Relaxed surfaces of SnONH (Pnma)

Miller indices refer to the conventional cell with roughly a = 9.1 Å, b = 3.2 Å, c = 5.5 Å. A slab's termination, or an adsorbate's site, needn't be the most stable one. Unless it was free, the lattice is the bulk crystal's, which may come from another functional.

A (100) slab (8 H, 8 N, 8 O and 8 Sn atoms), relaxed in r2SCAN+rVV10:
32
Lattice="3.2311 0 0 0 5.5502 0 0 0 32.5866" pbc="T T F"
O 2.423 0.743 7.17
H 0.808 3.115 8.298
Sn 0.808 0.606 8.368
N 0.808 2.584 9.175
N 2.423 5.309 9.629
Sn 2.423 3.36 10.397
H 2.423 0.322 10.498
O 2.423 1.718 11.721
O 0.808 3.853 11.689
H 0.808 5.24 12.92
Sn 0.808 2.229 13.022
N 0.808 0.246 13.794
N 2.423 3.018 14.201
Sn 2.423 5.004 14.973
H 2.423 2.466 15.077
O 2.423 1.074 16.324
O 0.808 4.476 16.262
H 0.808 3.084 17.509
Sn 0.808 0.546 17.613
N 0.808 2.532 18.385
N 2.423 5.305 18.792
Sn 2.423 3.321 19.565
H 2.423 0.31 19.667
O 2.423 1.697 20.897
O 0.808 3.832 20.865
H 0.808 5.228 22.088
Sn 0.808 2.19 22.19
N 0.808 0.241 22.958
N 2.423 2.966 23.412
Sn 2.423 4.944 24.219
H 2.423 2.435 24.288
O 0.808 4.808 25.416

A (100) slab (8 H, 8 N, 8 O and 8 Sn atoms), relaxed in r2SCAN+rVV10:
32
Lattice="3.2311 0 0 0 5.5502 0 0 0 34.8009" pbc="T T F"
H 0.808 5.308 7.004
N 0.808 5.187 8.006
Sn 2.423 5.097 9.22
O 2.423 1.132 10.525
O 0.808 4.5 10.513
H 0.808 3.146 11.731
Sn 0.808 0.615 11.832
N 0.808 2.592 12.608
N 2.423 5.374 13.009
Sn 2.423 3.386 13.783
H 2.423 0.377 13.885
O 2.423 1.767 15.135
O 0.808 3.917 15.072
H 0.808 5.307 16.324
Sn 0.808 2.296 16.424
N 0.808 0.311 17.199
N 2.423 3.086 17.602
Sn 2.423 5.071 18.377
H 2.423 2.532 18.477
O 2.423 1.141 19.729
O 0.808 4.542 19.665
H 0.808 3.152 20.916
Sn 0.808 0.611 21.017
N 0.808 2.598 21.792
N 2.423 5.367 22.193
Sn 2.423 3.39 22.969
H 2.423 0.371 23.07
O 2.423 1.725 24.287
O 0.808 3.907 24.276
Sn 0.808 2.322 25.581
N 2.423 2.412 26.794
H 2.423 2.533 27.797

A (101) slab (12 H, 12 N, 12 O and 12 Sn atoms), relaxed in r2SCAN+rVV10:
48
Lattice="3.2311 0 0 0 10.7303 0 0 0 27.8015" pbc="T T F"
H 0.808 3.174 7.117
H 0.808 8.555 7.134
N 0.808 2.255 7.544
N 0.808 7.993 7.988
O 0.808 5.302 8.157
Sn 2.423 6.629 8.207
O 2.423 10.413 8.234
Sn 2.423 1.801 8.682
Sn 0.808 9.798 9.394
O 0.808 1.003 10.001
N 2.423 3.444 10.197
O 2.423 6.226 10.16
Sn 0.808 4.761 10.351
H 2.423 8.056 10.674
N 2.423 9.085 10.655
H 2.423 2.904 11.078
H 0.808 0.615 11.86
N 0.808 5.247 12.416
H 0.808 6.282 12.403
N 0.808 0.152 12.792
Sn 2.423 9.465 12.752
O 2.423 2.674 12.99
O 0.808 8.081 12.968
Sn 2.423 4.657 13.709
Sn 0.808 1.838 14.093
O 0.808 3.821 14.812
O 2.423 9.145 14.834
N 2.423 6.343 15.009
Sn 0.808 7.76 15.049
H 2.423 0.213 15.399
N 2.423 1.247 15.386
H 2.423 5.88 15.941
H 0.808 3.591 16.724
N 0.808 8.14 17.146
H 0.808 9.169 17.128
Sn 2.423 1.734 17.451
O 0.808 0.269 17.642
N 0.808 3.051 17.604
O 2.423 5.492 17.8
Sn 2.423 7.427 18.407
Sn 0.808 4.694 19.12
O 2.423 1.193 19.645
O 0.808 6.812 19.568
Sn 0.808 10.596 19.595
N 2.423 9.232 19.814
N 2.423 4.24 20.257
H 2.423 3.321 20.684
H 2.423 8.671 20.668

A (001) slab (8 H, 8 N, 8 O and 8 Sn atoms), relaxed in r2SCAN+rVV10:
32
Lattice="3.2311 0 0 0 9.1833 0 0 0 24.7554" pbc="T T F"
O 0.808 0.211 7.058
Sn 2.423 1.228 7.833
N 2.423 6.761 7.808
H 0.808 3.443 7.9
H 2.423 5.77 8.045
N 0.808 2.555 8.407
Sn 0.808 7.676 8.636
O 2.423 9.086 9.301
O 2.423 4.53 9.916
Sn 0.808 3.291 10.493
H 2.423 1.183 10.71
N 0.808 7.082 10.729
N 2.423 2.081 11.224
H 0.808 7.989 11.22
Sn 2.423 5.94 11.501
O 0.808 4.643 12.073
O 0.808 0.052 12.682
Sn 2.423 1.348 13.254
H 0.808 3.397 13.535
N 2.423 6.673 13.531
N 0.808 2.49 14.027
H 2.423 5.775 14.045
Sn 0.808 7.883 14.262
O 2.423 9.122 14.84
O 2.423 4.495 15.454
Sn 0.808 3.085 16.119
N 0.808 7.147 16.349
H 2.423 1.178 16.71
N 2.423 2.169 16.947
Sn 2.423 5.82 16.922
H 0.808 8.035 16.856
O 0.808 4.803 17.697

A (210) slab (16 H, 16 N, 16 O and 16 Sn atoms), relaxed in r2SCAN+rVV10:
64
Lattice="5.5502 0 0 0 11.2291 0 0 0 23.5631" pbc="T T F"
N 5.174 0.504 7.098
O 3.736 3.209 7.08
N 3.151 6.118 7.098
O 4.589 8.824 7.08
H 0.31 1.257 7.183
H 2.465 6.872 7.183
H 5.298 4.353 7.729
H 3.027 9.967 7.729
Sn 3.457 1.372 7.805
Sn 4.868 6.986 7.805
Sn 2.373 4.423 7.952
Sn 0.402 10.038 7.952
N 0.307 5.067 8.229
N 2.468 10.682 8.229
O 1.714 2.403 8.525
O 1.061 8.017 8.525
O 3.864 1.387 9.846
O 4.462 7.001 9.846
N 3.062 4.398 9.961
N 5.263 10.013 9.961
Sn 5.056 5.03 10.34
Sn 3.269 10.645 10.34
H 5.239 2.432 10.495
H 2.53 5.128 10.466
H 3.086 8.047 10.495
H 0.246 10.742 10.466
Sn 2.211 2.502 10.56
Sn 0.564 8.116 10.56
N 0.241 3.149 10.999
N 2.534 8.763 10.999
O 1.693 0.52 11.144
O 1.082 6.135 11.144
O 4.468 5.167 12.419
O 3.857 10.781 12.419
N 3.016 2.538 12.564
N 5.309 8.153 12.564
Sn 4.986 3.185 13.003
Sn 3.339 8.8 13.003
H 5.305 0.559 13.097
H 2.464 3.255 13.068
H 3.021 6.174 13.097
H 0.311 8.869 13.068
Sn 2.281 0.657 13.223
Sn 0.494 6.271 13.223
N 0.287 1.289 13.602
N 2.488 6.903 13.602
O 1.089 4.3 13.717
O 1.687 9.915 13.717
O 4.489 3.284 15.038
O 3.836 8.899 15.038
N 3.082 0.62 15.334
N 5.243 6.234 15.334
Sn 5.148 1.264 15.611
Sn 3.177 6.878 15.611
H 2.523 1.334 15.834
Sn 0.682 4.315 15.758
H 0.252 6.949 15.834
Sn 2.093 9.93 15.758
H 3.085 4.43 16.38
H 5.24 10.044 16.38
O 0.961 2.478 16.483
N 2.399 5.183 16.465
O 1.814 8.093 16.483
N 0.376 10.798 16.465

A (410) slab (24 H, 24 N, 24 O and 24 Sn atoms), relaxed in r2SCAN+rVV10:
96
Lattice="5.5502 0 0 0 15.8548 0 0 0 24.5243" pbc="T T F"
H 2.596 5.154 6.558
H 0.18 13.081 6.558
N 3.24 4.42 6.85
N 5.085 12.347 6.85
O 1.871 0.996 7.114
O 0.904 8.923 7.114
H 5.255 2.76 7.162
H 3.071 10.688 7.162
Sn 2.166 2.873 7.587
Sn 0.609 10.801 7.587
N 0.154 3.328 7.886
N 2.621 11.255 7.886
O 4.345 7.161 8.043
O 3.98 15.089 8.043
Sn 4.703 5.234 8.089
Sn 3.622 13.161 8.089
Sn 2.312 0.074 8.919
O 0.985 5.919 8.943
Sn 0.463 8.001 8.919
O 1.791 13.846 8.943
H 5.282 0.078 9.008
H 3.043 8.006 9.008
N 3.058 2.118 9.304
N 5.267 10.045 9.304
N 0.316 0.574 9.713
N 2.459 8.501 9.713
Sn 5.04 2.545 9.85
Sn 3.285 10.473 9.85
O 4.392 4.585 10.002
O 3.934 12.513 10.002
H 2.54 2.515 10.105
H 0.235 10.442 10.105
O 1.069 3.386 10.902
H 3.051 5.337 10.937
N 5.275 7.431 10.941
O 1.706 11.313 10.902
H 5.275 13.264 10.937
N 3.05 15.358 10.941
Sn 0.528 5.456 10.99
Sn 2.247 13.383 10.99
H 2.49 0.047 11.617
N 2.502 5.867 11.636
Sn 3.295 7.853 11.607
H 0.285 7.974 11.617
N 0.273 13.794 11.636
Sn 5.03 15.78 11.607
O 4.483 1.986 11.799
O 3.842 9.913 11.799
O 1.067 0.751 12.725
O 1.708 8.678 12.725
H 3.06 2.69 12.907
Sn 0.52 2.811 12.917
N 5.277 4.797 12.888
H 5.265 10.617 12.907
Sn 2.255 10.738 12.917
N 3.049 12.724 12.888
Sn 3.303 5.208 13.534
Sn 5.023 13.136 13.534
N 2.5 3.233 13.584
H 0.276 5.327 13.587
O 3.844 7.278 13.623
N 0.275 11.161 13.584
H 2.5 13.255 13.587
O 4.481 15.205 13.623
H 3.01 0.222 14.419
H 5.315 8.149 14.419
O 1.616 6.078 14.523
O 1.159 14.006 14.523
Sn 0.51 0.191 14.674
Sn 2.265 8.119 14.674
N 5.235 2.163 14.811
N 3.091 10.09 14.811
N 2.492 0.619 15.221
N 0.283 8.546 15.221
H 0.268 2.658 15.517
H 2.507 10.586 15.517
Sn 3.238 2.663 15.606
O 3.76 4.745 15.581
Sn 5.087 10.59 15.606
O 4.566 12.673 15.581
Sn 1.928 5.43 16.435
Sn 0.847 13.358 16.435
O 1.57 3.503 16.482
O 1.205 11.43 16.482
N 2.929 7.336 16.639
N 5.396 15.264 16.639
Sn 4.942 7.791 16.937
Sn 3.384 15.718 16.937
O 3.679 1.74 17.41
H 2.48 7.904 17.362
O 4.647 9.668 17.41
H 0.296 15.831 17.362
N 0.465 6.244 17.674
N 2.31 14.171 17.674
H 5.371 5.51 17.966
H 2.955 13.437 17.966
